Relaxed point defects in ZrSn2Se4 (Pbam)

Each is one defect in a periodic cell, named by the atoms that it adds and removes. Nearby atoms may have rearranged, and its site needn't be the most stable one. Unless it was free, the lattice is the bulk crystal's, which may come from another functional.

One interstitial Sn atom (Se32Sn17Zr8, charge +1, atomic moments summing to 0.6 μB), relaxed in r2SCAN+rVV10:
57
Lattice="-7.9532 0 7.7921 -7.9532 0 -7.7921 0 -12.8747 0" pbc="T T T"
Se -6.192 -12.335 -5.856
Sn -6.77 -8.246 -5.846
Sn -9.182 -4.586 -5.834
Se -9.819 -0.542 -5.818
Zr -7.98 -12.868 -3.88
Se -8.646 -10.249 -3.945
Se -4.966 -8.955 -3.922
Zr -3.986 -6.433 -3.895
Se -10.929 -3.906 -3.855
Se -7.256 -2.587 -3.875
Se -6.101 -12.301 -1.983
Sn -2.642 -10.747 -1.968
Sn -6.72 -8.26 -1.955
Se -13.646 -5.649 -1.955
Sn -5.344 -2.11 -1.984
Sn -10.488 -10.449 -1.919
Se -10.218 -7.211 -1.934
Se -2.252 -7.164 -1.948
Se -5.698 -5.677 -1.947
Sn -9.135 -4.615 -1.933
Sn -13.379 -2.241 -1.941
Se -9.769 -0.456 -1.934
Sn -11.939 -12.774 -0.028
Zr -7.832 -12.836 -0.016
Se -0.804 -10.286 0.004
Se -8.597 -10.212 0.013
Se -12.964 -8.942 -0.023
Se -4.94 -8.944 -0.009
Zr -11.954 -6.431 0.013
Zr -3.969 -6.415 0.008
Se -10.916 -3.923 0.015
Se -3.012 -3.888 0.011
Se -15.228 -2.61 -0.003
Se -7.184 -2.562 -0.008
Zr -0.144 -0.008 -0.007
Sn -10.474 -10.506 1.941
Sn -6.715 -8.246 1.938
Se -10.217 -7.222 1.949
Se -13.674 -5.662 1.949
Sn -13.344 -2.203 1.908
Se -9.757 -0.457 1.92
Se -6.117 -12.306 1.977
Sn -2.636 -10.736 1.982
Se -2.234 -7.172 1.951
Se -5.698 -5.664 1.951
Sn -9.154 -4.636 1.962
Sn -5.343 -2.108 1.966
Se -7.273 -2.586 3.842
Zr -7.981 -12.862 3.884
Se -4.964 -8.944 3.907
Zr -3.969 -6.424 3.884
Se -10.954 -3.909 3.875
Se -8.649 -10.25 3.961
Sn -6.772 -8.217 5.821
Sn -9.197 -4.578 5.846
Se -9.829 -0.551 5.807
Se -6.177 -12.345 5.851

Se in place of one Zr atom (Se33Sn16Zr7, charge -2), relaxed in r2SCAN+rVV10:
56
Lattice="-7.9532 0 7.7921 -7.9532 0 -7.7921 0 -12.8747 0" pbc="T T T"
Se -8.097 -12.765 -7.233
Sn -6.696 -8.349 -5.861
Sn -9.272 -4.459 -5.848
Se -9.912 -0.623 -5.812
Se -5.257 -12.867 -5.038
Zr -7.786 -0.021 -4.156
Se -8.737 -10.348 -4.021
Se -4.814 -9.024 -4.004
Zr -3.961 -6.453 -3.878
Se -11.044 -3.901 -3.861
Se -7.315 -2.64 -3.876
Sn -4.906 -1.407 -2.551
Se -9.609 -0.659 -2.096
Sn -10.519 -10.983 -2.016
Sn -2.667 -10.812 -1.987
Sn -6.641 -8.679 -1.995
Se -10.167 -7.158 -1.992
Se -5.819 -5.931 -1.99
Sn -9.166 -4.537 -1.958
Se -6.284 -12.038 -1.916
Se -2.232 -7.165 -1.905
Se -13.736 -5.842 -1.921
Sn -13.388 -1.698 -1.819
Se -6.913 -2.534 -0.136
Se -8.801 -10.35 -0.028
Se -12.813 -9.01 0.022
Se -4.858 -9.006 0.04
Zr -11.879 -6.444 -0.032
Zr -4.053 -6.416 -0.021
Se -11.04 -3.886 -0.049
Se -3.145 -3.884 -0.023
Zr -7.933 -0.125 -0.005
Se -0.913 -10.309 0.112
Se -15.258 -2.424 0.051
Sn -10.686 -11.002 1.874
Sn -6.747 -8.368 1.92
Se -2.274 -7.096 1.933
Se -10.113 -7.016 1.934
Se -5.8 -5.751 1.945
Se -13.65 -5.737 1.931
Sn -9.214 -4.36 1.913
Sn -5.346 -1.925 1.939
Se -9.734 -0.701 1.877
Se -6.212 -12.219 1.956
Sn -2.825 -10.773 2.003
Sn -13.375 -2.618 1.975
Se -8.857 -10.263 3.798
Se -4.94 -8.981 3.874
Zr -4.023 -6.428 3.896
Zr -8.05 -12.843 3.966
Se -10.984 -3.905 3.96
Se -7.122 -2.506 3.972
Se -10.021 -0.535 5.617
Se -6.342 -12.058 5.847
Sn -6.69 -8.493 5.877
Sn -9.194 -4.55 5.921

Se in place of one Zr atom (Se33Sn16Zr7, charge -4), loosely relaxed in r2SCAN+rVV10:
56
Lattice="-7.9532 0 7.7921 -7.9532 0 -7.7921 0 -12.8747 0" pbc="T T T"
Sn -6.751 -8.432 -5.908
Sn -9.332 -4.154 -5.8
Se -5.967 -12.246 -5.647
Se -9.683 -0.908 -5.565
Se -8.818 -10.361 -3.953
Se -4.867 -8.986 -3.923
Zr -3.999 -6.425 -3.865
Zr -7.875 -0.014 -3.95
Zr -11.962 -6.481 -3.847
Se -11.165 -3.879 -3.786
Se -6.964 -2.575 -3.797
Se -2.199 -7.005 -1.95
Sn -10.618 -10.984 -1.946
Sn -2.429 -9.982 -1.879
Sn -6.59 -8.536 -1.89
Se -10.136 -7.1 -1.916
Se -13.776 -6.138 -1.928
Se -5.788 -5.88 -1.876
Sn -9.267 -4.474 -1.93
Sn -13.113 -1.773 -1.894
Sn -5.191 -1.812 -1.864
Se -9.695 -0.656 -1.886
Se -6.198 -12.131 -1.848
Se -15.03 -2.594 -0.108
Zr -7.95 -12.811 0.04
Se -0.633 -10.379 0.045
Se -4.736 -9.045 0.035
Zr -11.999 -6.491 -0.002
Se -11.092 -3.919 -0.008
Se -3.155 -3.89 -0.015
Se -7.058 -2.529 0.02
Zr -3.931 -6.478 0.057
Se -9.007 -10.37 0.155
Se -12.636 -9.097 0.194
Sn -2.501 -11.233 1.796
Se -13.726 -5.782 1.941
Sn -13.273 -1.906 1.933
Sn -5.221 -1.794 1.923
Se -6.274 -12.166 2.022
Sn -6.644 -8.447 1.958
Se -10.148 -7.014 1.992
Se -2.119 -6.917 1.998
Se -5.745 -5.801 1.975
Sn -9.339 -4.38 2.026
Se -9.636 -0.836 1.953
Sn -10.786 -11.28 2.354
Se -4.684 -9.06 3.74
Se -8.586 -10.204 3.821
Se -11.186 -3.823 3.941
Se -6.914 -2.492 3.918
Zr -8.099 -0.012 4.155
Se -10.669 -12.66 5.078
Se -6.019 -12.088 5.646
Sn -9.167 -4.004 5.838
Sn -6.456 -9.22 5.868
Se -8.982 -1.223 6.47

Se in place of one Zr atom (Se33Sn16Zr7, charge -1, atomic moments summing to 0.7 μB), loosely relaxed in r2SCAN+rVV10:
56
Lattice="-7.9532 0 7.7921 -7.9532 0 -7.7921 0 -12.8747 0" pbc="T T T"
Se -8.082 -12.762 -7.224
Sn -6.702 -8.363 -5.869
Sn -9.296 -4.456 -5.854
Se -9.856 -0.694 -5.79
Se -5.217 -0.022 -5.003
Zr -7.774 -0.003 -4.134
Se -8.78 -10.356 -4.026
Se -4.82 -9.022 -4.002
Zr -3.986 -6.457 -3.889
Se -11.061 -3.87 -3.865
Se -7.225 -2.637 -3.815
Sn -4.899 -1.413 -2.505
Se -9.573 -0.711 -2.098
Sn -10.524 -11.053 -2.024
Sn -2.698 -10.857 -1.995
Sn -6.628 -8.633 -1.984
Se -10.157 -7.11 -1.979
Se -5.824 -5.916 -1.981
Se -6.286 -12.035 -1.917
Se -2.232 -7.127 -1.933
Se -13.752 -5.862 -1.933
Sn -9.21 -4.482 -1.931
Sn -13.354 -1.662 -1.851
Se -8.807 -10.372 -0.065
Se -6.862 -2.523 -0.146
Se -12.804 -9.012 0.023
Se -4.827 -9.002 0.037
Zr -11.903 -6.442 -0.029
Zr -4.038 -6.402 -0.016
Se -11.112 -3.856 -0.028
Se -3.154 -3.863 -0.029
Se -15.219 -2.401 0.04
Zr -7.918 -0.133 0.031
Se -0.96 -10.324 0.107
Sn -10.687 -11.026 1.853
Sn -6.712 -8.387 1.928
Se -2.257 -7.077 1.933
Se -10.12 -6.988 1.932
Se -13.687 -5.757 1.925
Se -5.8 -5.765 1.947
Sn -9.262 -4.328 1.911
Sn -5.334 -1.893 1.943
Se -9.737 -0.733 1.871
Se -6.203 -12.182 1.962
Sn -2.854 -10.85 1.995
Sn -13.387 -2.616 1.964
Se -8.89 -10.283 3.795
Se -4.879 -8.984 3.869
Zr -4.013 -6.408 3.901
Se -11.062 -3.877 3.934
Zr -8.046 -12.848 3.954
Se -7.095 -2.506 3.97
Se -10 -0.577 5.622
Se -6.364 -12.042 5.849
Sn -6.667 -8.529 5.855
Sn -9.23 -4.512 5.885

Se in place of one Sn atom (Se33Sn15Zr8, charge +2), relaxed in r2SCAN+rVV10:
56
Lattice="-7.9532 0 7.7921 -7.9532 0 -7.7921 0 -12.8747 0" pbc="T T T"
Se -6.355 -8.297 -5.977
Se -6.338 -12.045 -5.919
Se -9.798 -0.679 -5.875
Sn -9.285 -4.486 -5.821
Se -8.908 -10.288 -3.962
Se -7.085 -2.52 -3.968
Zr -8.059 -12.851 -3.916
Se -11.077 -3.885 -3.85
Se -4.372 -9.376 -3.616
Sn -2.486 -10.6 -2.106
Se -6.214 -12.212 -2.009
Sn -6.506 -8.67 -2.017
Se -5.721 -5.993 -1.992
Sn -13.232 -1.911 -1.953
Sn -5.26 -1.926 -2.003
Se -9.818 -0.593 -1.962
Sn -10.605 -10.819 -1.927
Se -10.141 -7.13 -1.933
Se -13.707 -5.806 -1.894
Sn -9.247 -4.49 -1.939
Se -2.06 -7.051 -1.828
Zr -11.824 -6.398 -0.052
Se -7.073 -2.575 -0.058
Zr -0.092 -12.853 -0.028
Se -8.739 -10.305 -0.014
Se -1.022 -10.228 0.029
Se -11.078 -3.895 0.045
Se -3.148 -3.881 0.002
Se -15.112 -2.494 -0.032
Zr -7.968 -0.021 -0.05
Se -12.828 -9.039 0.092
Se -4.81 -9.047 0.077
Zr -3.986 -6.454 0.064
Se -6.188 -12.24 1.93
Sn -10.605 -10.956 1.867
Sn -6.682 -8.37 1.93
Se -10.104 -7.124 1.934
Sn -5.3 -1.982 1.933
Sn -13.311 -1.731 1.89
Se -9.713 -0.701 1.905
Sn -2.85 -10.977 1.967
Se -2.21 -7.094 1.992
Se -13.708 -6.011 2.039
Se -5.771 -5.75 1.951
Sn -9.223 -4.497 1.974
Se -8.706 -10.264 3.771
Zr -7.936 -0.044 3.828
Se -4.9 -8.998 3.916
Zr -4.019 -6.45 3.887
Se -11.131 -3.995 3.885
Se -7.126 -2.568 3.925
Zr -11.749 -6.571 4.021
Se -6.241 -12.204 5.835
Se -9.959 -0.342 5.757
Sn -6.7 -8.4 5.887
Sn -9.26 -4.414 5.873

Zr in place of one Se atom (Se31Sn16Zr9, charge +2), loosely relaxed in r2SCAN+rVV10:
56
Lattice="-7.9532 0 7.7921 -7.9532 0 -7.7921 0 -12.8747 0" pbc="T T T"
Sn -7.338 -7.79 -6.694
Sn -9.197 -4.509 -5.843
Se -9.864 -0.681 -5.821
Zr -6.304 -10.419 -5.741
Se -8.469 -10.426 -4.066
Se -6.815 -2.419 -4.129
Se -4.882 -9.199 -3.921
Zr -11.878 -6.546 -3.879
Se -10.978 -3.967 -3.86
Zr -8.186 -0.208 -3.729
Se -6.238 -12.271 -1.996
Sn -2.623 -10.629 -1.953
Se -2.258 -7.303 -1.95
Se -5.761 -5.928 -1.964
Sn -5.178 -1.929 -1.983
Sn -10.557 -10.559 -1.917
Sn -6.674 -8.533 -1.932
Se -10.104 -7.251 -1.905
Se -13.596 -5.799 -1.939
Sn -9.163 -4.617 -1.938
Sn -13.184 -1.978 -1.909
Se -9.925 -0.515 -1.858
Zr -0.283 -0.244 -0.154
Se -7.069 -2.636 -0.094
Se -12.893 -9.194 0.027
Zr -11.858 -6.497 0.036
Zr -4.012 -6.526 -0.015
Se -10.958 -4.005 0.024
Se -3.051 -3.984 -0.025
Zr -7.923 -0.114 0.036
Se -8.809 -10.371 0.109
Se -4.898 -9.069 0.071
Se -0.592 -10.501 0.154
Se -14.854 -2.484 0.189
Se -2.147 -7.175 1.939
Se -13.632 -5.775 1.943
Sn -13.515 -0.769 1.867
Se -9.683 -0.794 1.946
Se -6.126 -12.343 1.956
Sn -10.644 -11.124 1.964
Sn -2.659 -10.855 1.984
Sn -6.681 -8.356 2.034
Se -10.156 -7.261 1.982
Se -5.659 -5.777 1.98
Sn -9.192 -4.668 1.984
Sn -5.292 -2.127 1.951
Se -8.824 -10.384 3.826
Se -4.842 -9.046 3.907
Zr -11.923 -6.493 3.868
Se -10.994 -4.018 3.937
Zr -7.905 -0.118 3.88
Se -7.087 -2.651 3.957
Se -9.933 -0.568 5.725
Se -6.26 -12.301 5.919
Sn -6.832 -8.242 5.884
Sn -9.187 -4.706 5.875

Zr in place of one Se atom (Se31Sn16Zr9, charge +4), relaxed in r2SCAN+rVV10:
56
Lattice="-7.9532 0 7.7921 -7.9532 0 -7.7921 0 -12.8747 0" pbc="T T T"
Zr -6.458 -10.475 -5.83
Sn -7.284 -7.689 -5.824
Sn -9.294 -4.142 -5.848
Se -9.798 -0.787 -5.848
Se -8.575 -10.46 -4.053
Se -6.819 -2.442 -4.102
Se -4.964 -9.175 -4.007
Zr -11.903 -6.485 -3.832
Se -11.066 -3.918 -3.784
Zr -8.186 -0.239 -3.715
Se -6.235 -12.237 -2.046
Sn -2.585 -10.626 -2.017
Se -2.208 -7.255 -2.002
Se -13.697 -5.958 -1.952
Se -5.76 -5.981 -1.958
Sn -5.134 -1.894 -1.995
Sn -10.531 -10.698 -1.885
Sn -6.609 -8.648 -1.855
Se -10.132 -7.229 -1.892
Sn -9.211 -4.591 -1.902
Sn -13.084 -1.877 -1.948
Se -9.884 -0.572 -1.819
Zr -0.225 -0.235 -0.19
Zr -3.974 -6.482 -0.073
Se -3.131 -3.922 -0.105
Se -7.023 -2.629 -0.119
Zr -11.88 -6.496 -0.008
Se -11.042 -4.002 0.046
Se -8.752 -10.366 0.083
Se -12.983 -9.117 0.135
Se -4.752 -9.073 0.083
Zr -7.848 -0.107 0.051
Se -0.603 -10.47 0.178
Se -14.718 -2.406 0.193
Sn -10.586 -11.119 1.942
Sn -6.634 -8.351 1.944
Se -10.208 -7.282 1.949
Se -1.972 -6.927 1.932
Se -5.606 -5.783 1.949
Se -13.737 -5.623 1.939
Sn -5.271 -2.166 1.942
Se -9.629 -0.795 1.944
Se -6.049 -12.352 1.951
Sn -2.727 -11.008 1.953
Sn -9.211 -4.689 1.953
Sn -13.458 -0.778 1.972
Se -8.759 -10.357 3.8
Se -4.747 -9.068 3.807
Zr -11.886 -6.498 3.894
Se -11.041 -4.006 3.867
Zr -7.861 -0.101 3.851
Se -7.04 -2.622 3.996
Sn -6.614 -8.611 5.734
Se -9.895 -0.534 5.714
Sn -9.218 -4.614 5.811
Se -6.238 -12.218 5.919

Zr in place of one Se atom (Se31Sn16Zr9, charge +6), loosely relaxed in r2SCAN+rVV10:
56
Lattice="-7.9532 0 7.7921 -7.9532 0 -7.7921 0 -12.8747 0" pbc="T T T"
Se -9.367 -0.717 -5.98
Sn -6.646 -8.428 -5.753
Se -5.894 -5.764 -5.762
Sn -9.166 -4.692 -5.672
Se -10.987 -3.806 -3.982
Se -8.78 -10.427 -3.943
Se -4.659 -8.988 -3.921
Zr -11.923 -6.432 -3.867
Zr -7.744 -0.005 -3.722
Se -7.038 -2.698 -3.598
Se -13.739 -12.656 -1.977
Sn -6.554 -8.416 -1.996
Se -2.099 -7.095 -2.029
Sn -5.03 -1.866 -1.954
Se -6.048 -12.118 -1.922
Sn -10.574 -11 -1.904
Sn -2.691 -10.983 -1.921
Se -5.707 -5.809 -1.937
Se -9.554 -0.711 -1.902
Se -10.182 -6.733 -1.847
Sn -9.535 -4.012 -1.718
Sn -14.168 -2.479 -1.628
Zr -7.816 -12.847 0.037
Zr -15.444 -12.413 0.009
Se -8.771 -10.309 0.016
Se -0.83 -10.192 0.023
Se -4.709 -9.06 -0.026
Se -12.844 -8.904 -0.018
Zr -4.014 -6.557 -0.027
Zr -12.125 -6.361 -0.03
Se -3.11 -3.877 -0.021
Se -11.89 -3.458 -0.024
Se -6.782 -2.501 0.016
Zr -0.969 -2.491 0.01
Sn -9.571 -3.969 1.674
Sn -14.183 -2.551 1.67
Se -10.183 -6.693 1.782
Se -5.999 -12.092 1.938
Sn -10.575 -11.021 1.937
Sn -6.573 -8.409 1.928
Se -5.694 -5.806 1.881
Se -13.758 -12.704 2.007
Sn -2.692 -10.951 1.968
Se -2.111 -7.11 1.969
Sn -4.997 -1.841 1.962
Se -9.556 -0.72 1.985
Se -6.98 -2.661 3.641
Zr -7.706 -12.842 3.735
Zr -11.917 -6.414 3.826
Se -4.682 -8.995 3.859
Se -8.795 -10.421 3.976
Se -11.005 -3.794 3.959
Sn -9.162 -4.662 5.64
Sn -6.659 -8.437 5.719
Se -5.902 -5.781 5.708
Se -9.32 -0.701 5.983

Zr in place of one Se atom (Se31Sn16Zr9, charge -2), loosely relaxed in r2SCAN+rVV10:
56
Lattice="-7.9532 0 7.7921 -7.9532 0 -7.7921 0 -12.8747 0" pbc="T T T"
Sn -7.363 -7.732 -6.67
Zr -6.432 -10.453 -5.905
Sn -9.28 -4.103 -5.835
Se -9.707 -0.776 -5.785
Sn -10.862 -11.08 -4.866
Se -6.732 -2.337 -4.162
Se -8.352 -10.268 -4.103
Se -4.821 -9.205 -4.034
Zr -4.001 -6.61 -3.902
Zr -11.802 -6.542 -3.861
Se -11.135 -3.893 -3.859
Zr -8.077 -0.044 -3.784
Sn -2.548 -10.733 -1.972
Se -2.219 -7.21 -1.951
Se -13.575 -5.729 -1.973
Sn -5.083 -1.874 -2.048
Se -6.109 -12.206 -1.9
Sn -6.548 -8.821 -1.936
Se -10.023 -7.063 -1.917
Se -5.803 -6.076 -1.946
Sn -9.262 -4.352 -1.943
Sn -13.281 -1.991 -1.915
Sn -11.02 -11.681 -1.752
Se -9.525 -1.104 -1.829
Se -8.888 -10.507 -0.241
Se -12.951 -9.067 -0.061
Se -3.18 -3.944 -0.053
Se -6.862 -2.648 -0.058
Zr -4.022 -6.559 -0.002
Zr -11.881 -6.525 -0.006
Zr -7.82 -0.104 0.009
Se -4.67 -9.125 0.094
Se -11.048 -3.966 0.069
Se -0.694 -10.429 0.175
Se -14.893 -2.486 0.153
Sn -10.816 -11.289 1.534
Se -10.15 -7.228 1.95
Se -2.082 -6.92 1.923
Se -13.619 -5.755 1.936
Se -9.682 -0.841 1.87
Se -6.099 -12.25 1.991
Sn -6.53 -8.585 2.037
Se -5.701 -5.93 1.985
Sn -9.231 -4.617 1.967
Sn -5.215 -2.001 2.004
Sn -13.605 -0.34 2.063
Se -8.946 -10.4 3.663
Zr -8.019 -0.012 3.833
Se -11.051 -4.044 3.912
Se -7.123 -2.601 3.892
Se -4.743 -9.01 4.01
Se -6.245 -12.265 5.777
Se -9.84 -0.569 5.774
Sn -9.244 -4.56 5.895
Sn -7.051 -8.066 6.006
Zr -8.044 -0.129 7.695

Zr in place of one Se atom (Se31Sn16Zr9, charge -4), loosely relaxed in r2SCAN+rVV10:
56
Lattice="-7.9532 0 7.7921 -7.9532 0 -7.7921 0 -12.8747 0" pbc="T T T"
Sn -7.416 -7.407 -6.663
Sn -9.095 -4.617 -5.861
Se -9.859 -0.439 -5.85
Zr -6.707 -10.211 -5.808
Sn -5.819 -0.062 -5.664
Se -5.059 -8.963 -4.078
Se -8.63 -10.286 -3.967
Zr -11.876 -6.683 -3.851
Se -10.866 -4.121 -3.868
Se -7.652 -2.692 -3.796
Zr -8.182 -0.112 -3.725
Sn -5.174 -1.752 -3.296
Se -6.137 -12.411 -2.009
Sn -6.859 -8.528 -1.968
Se -2.276 -7.339 -1.961
Se -5.696 -5.823 -2.006
Se -13.497 -5.684 -1.962
Se -10.135 -7.331 -1.883
Sn -8.959 -4.616 -1.935
Se -13.955 -12.564 -1.805
Sn -13.338 -2.384 -1.767
Se -9.843 -0.423 -1.678
Sn -10.751 -10.781 -0.793
Se -4.949 -9.061 -0.065
Se -6.997 -2.661 -0.085
Se -0.546 -10.392 0.026
Se -8.241 -10.348 0.038
Zr -4.082 -6.545 -0.048
Zr -11.799 -6.432 0.01
Se -10.8 -3.955 0.02
Se -2.958 -4.034 -0.017
Zr -0.073 -0.236 -0.036
Se -13.113 -8.932 0.072
Se -15.238 -2.723 0.119
Zr -7.788 -0.135 0.087
Sn -2.614 -10.526 1.904
Se -2.327 -7.367 1.888
Se -10.107 -7.267 1.931
Se -13.467 -5.565 1.942
Sn -8.97 -4.647 1.929
Sn -5.28 -2.341 1.92
Se -5.905 -12.522 2.007
Se -5.66 -5.847 1.998
Se -9.535 -0.728 2.032
Sn -11.27 -11.475 2.104
Sn -6.732 -8.553 2.055
Se -4.83 -9.14 3.949
Zr -11.857 -6.499 3.875
Se -10.736 -4.062 3.921
Se -7.127 -2.715 3.931
Se -8.341 -10.36 4.025
Zr -7.765 -0.022 3.956
Sn -10.794 -10.92 4.986
Se -9.729 -0.552 5.747
Sn -7.066 -8.092 5.951
Sn -9.025 -4.77 5.968

Zr in place of one Se atom (Se31Sn16Zr9, charge +3, atomic moments summing to 0.6 μB), loosely relaxed in r2SCAN+rVV10:
56
Lattice="-7.9532 0 7.7921 -7.9532 0 -7.7921 0 -12.8747 0" pbc="T T T"
Se -9.908 -6.911 -5.864
Sn -9.307 -4.111 -5.85
Zr -6.598 -10.574 -5.824
Sn -7.219 -7.72 -5.831
Se -9.785 -0.825 -5.848
Se -6.726 -2.372 -4.136
Se -8.662 -10.414 -4.033
Se -4.961 -9.188 -4.031
Zr -11.868 -6.495 -3.846
Se -11.075 -3.918 -3.781
Zr -8.137 -0.187 -3.746
Se -6.246 -12.187 -1.979
Sn -2.606 -10.665 -2.042
Se -2.178 -7.271 -1.988
Se -13.689 -5.998 -1.971
Sn -13.08 -1.822 -1.956
Sn -5.118 -1.831 -1.978
Sn -10.561 -10.743 -1.858
Sn -6.576 -8.711 -1.865
Se -10.112 -7.247 -1.907
Se -5.756 -6.018 -1.939
Sn -9.215 -4.6 -1.906
Se -9.857 -0.588 -1.836
Zr -0.173 -0.175 -0.154
Zr -3.941 -6.493 -0.064
Se -3.14 -3.921 -0.111
Se -7.026 -2.63 -0.132
Zr -11.887 -6.552 -0.023
Se -11.048 -4.028 0.039
Se -8.749 -10.366 0.075
Se -12.976 -9.143 0.149
Se -4.714 -9.084 0.087
Zr -7.888 -0.105 0.058
Se -0.699 -10.413 0.17
Se -14.657 -2.354 0.22
Sn -10.597 -11.086 1.948
Sn -6.613 -8.395 1.941
Se -10.193 -7.271 1.948
Se -5.599 -5.816 1.947
Se -13.711 -5.627 1.941
Sn -5.292 -2.156 1.941
Se -9.681 -0.79 1.944
Se -6.056 -12.357 1.952
Sn -2.785 -11.054 1.959
Sn -9.223 -4.669 1.957
Sn -13.533 -0.566 1.953
Se -8.744 -10.356 3.81
Se -4.713 -9.078 3.801
Zr -7.903 -0.098 3.843
Zr -11.889 -6.557 3.911
Se -11.047 -4.031 3.878
Se -7.046 -2.623 4.006
Sn -6.587 -8.674 5.744
Se -9.866 -0.538 5.735
Sn -9.22 -4.62 5.819
Se -6.249 -12.169 5.853

Zr in place of one Se atom (Se31Sn16Zr9, charge +1, atomic moments summing to 0.6 μB), loosely relaxed in r2SCAN+rVV10:
56
Lattice="-7.9532 0 7.7921 -7.9532 0 -7.7921 0 -12.8747 0" pbc="T T T"
Sn -7.33 -7.773 -6.67
Sn -9.219 -4.466 -5.866
Zr -6.448 -10.491 -5.787
Se -9.859 -0.701 -5.829
Se -6.823 -2.392 -4.13
Se -8.572 -10.367 -4.043
Se -4.862 -9.263 -3.962
Zr -11.84 -6.567 -3.88
Se -10.964 -3.964 -3.853
Zr -8.156 -0.152 -3.767
Se -6.243 -12.241 -1.952
Sn -2.67 -10.666 -1.987
Sn -6.632 -8.622 -1.96
Se -5.783 -5.971 -1.977
Se -13.565 -5.775 -1.956
Sn -5.198 -1.901 -1.99
Sn -10.566 -10.624 -1.898
Se -10.071 -7.265 -1.912
Se -2.242 -7.325 -1.944
Sn -9.137 -4.627 -1.944
Sn -13.172 -1.929 -1.914
Se -9.896 -0.528 -1.853
Se -7.071 -2.638 -0.087
Zr -0.212 -0.2 -0.116
Se -12.911 -9.194 0.024
Zr -11.856 -6.541 0.014
Zr -4.022 -6.537 -0.032
Se -10.936 -4.034 0.025
Se -3.089 -3.985 -0.049
Zr -7.944 -0.103 0.047
Se -0.652 -10.456 0.143
Se -8.756 -10.362 0.082
Se -4.864 -9.091 0.078
Se -14.749 -2.411 0.253
Sn -10.627 -11.073 1.94
Se -2.133 -7.152 1.907
Se -13.609 -5.779 1.936
Se -9.726 -0.77 1.947
Sn -13.58 -0.538 1.946
Se -6.114 -12.348 1.969
Sn -2.718 -10.887 1.983
Se -10.148 -7.291 1.971
Se -5.655 -5.822 1.983
Sn -9.174 -4.693 1.981
Sn -5.311 -2.119 1.964
Sn -6.646 -8.419 2.058
Se -8.816 -10.384 3.847
Se -4.79 -9.059 3.909
Zr -11.925 -6.579 3.874
Se -10.998 -4.067 3.915
Zr -7.942 -0.114 3.881
Se -7.105 -2.654 3.98
Se -9.898 -0.578 5.759
Se -6.248 -12.269 5.864
Sn -6.869 -8.185 5.949
Sn -9.209 -4.709 5.87

Zr in place of one Se atom (Se31Sn16Zr9, charge +5, atomic moments summing to 0.5 μB), relaxed in r2SCAN+rVV10:
56
Lattice="-7.9532 0 7.7921 -7.9532 0 -7.7921 0 -12.8747 0" pbc="T T T"
Se -9.914 -6.974 -5.853
Zr -6.209 -10.439 -5.837
Sn -7.321 -7.736 -5.837
Sn -9.261 -4.18 -5.835
Se -9.635 -0.769 -5.842
Se -8.443 -10.51 -4.06
Se -6.783 -2.504 -4.038
Se -4.929 -9.146 -3.944
Zr -11.935 -6.48 -3.818
Se -11.061 -3.914 -3.803
Zr -8.128 -0.265 -3.627
Se -6.221 -12.256 -1.96
Sn -10.54 -10.691 -1.968
Se -2.214 -7.243 -2.006
Se -5.779 -5.92 -1.96
Sn -13.09 -1.92 -2.028
Sn -2.581 -10.613 -1.947
Se -10.15 -7.211 -1.884
Se -13.719 -5.92 -1.944
Sn -9.216 -4.583 -1.913
Sn -5.136 -1.934 -1.892
Sn -6.649 -8.548 -1.841
Se -9.893 -0.587 -1.825
Zr -3.993 -6.473 -0.089
Se -3.097 -3.916 -0.082
Se -7.061 -2.631 -0.055
Zr -11.89 -6.451 -0.002
Se -8.909 -10.384 0.116
Se -12.914 -9.129 0.06
Se -4.808 -9.035 0.085
Se -11.033 -3.98 0.053
Se -14.717 -2.483 0.122
Zr -7.875 -0.102 0.079
Se -0.485 -10.516 0.182
Se -6.11 -12.285 1.949
Sn -10.708 -11.185 1.949
Sn -6.69 -8.301 1.941
Se -10.229 -7.235 1.947
Se -5.599 -5.767 1.946
Se -13.771 -5.661 1.941
Sn -5.266 -2.093 1.939
Sn -13.484 -0.966 1.949
Se -9.715 -0.824 1.944
Sn -2.573 -11.01 1.957
Sn -9.181 -4.671 1.955
Se -8.893 -10.372 3.763
Se -4.81 -9.036 3.799
Zr -7.883 -0.097 3.818
Zr -11.889 -6.443 3.897
Se -11.026 -3.971 3.866
Se -7.064 -2.624 3.936
Sn -6.649 -8.538 5.728
Se -9.913 -0.546 5.711
Sn -9.21 -4.614 5.815
Se -6.235 -12.243 5.852
Zr -8.146 -0.261 7.517
